Relaxed crystal structures

Cu4Hf3O8 (R-3m), relaxed in r2SCAN+U:
{"group": "R-3m", "cell": {"a": 6.477, "c": 17.288}, "sites": [["Cu", "3a", 0, 0, 0], ["Cu", "9e", 0.5, 0, 0], ["Hf", "9d", 0.5, 0, 0.5], ["O", "6c", 0, 0, 0.1056], ["O", "18h", 0.5179, 0.4821, 0.1058]]}
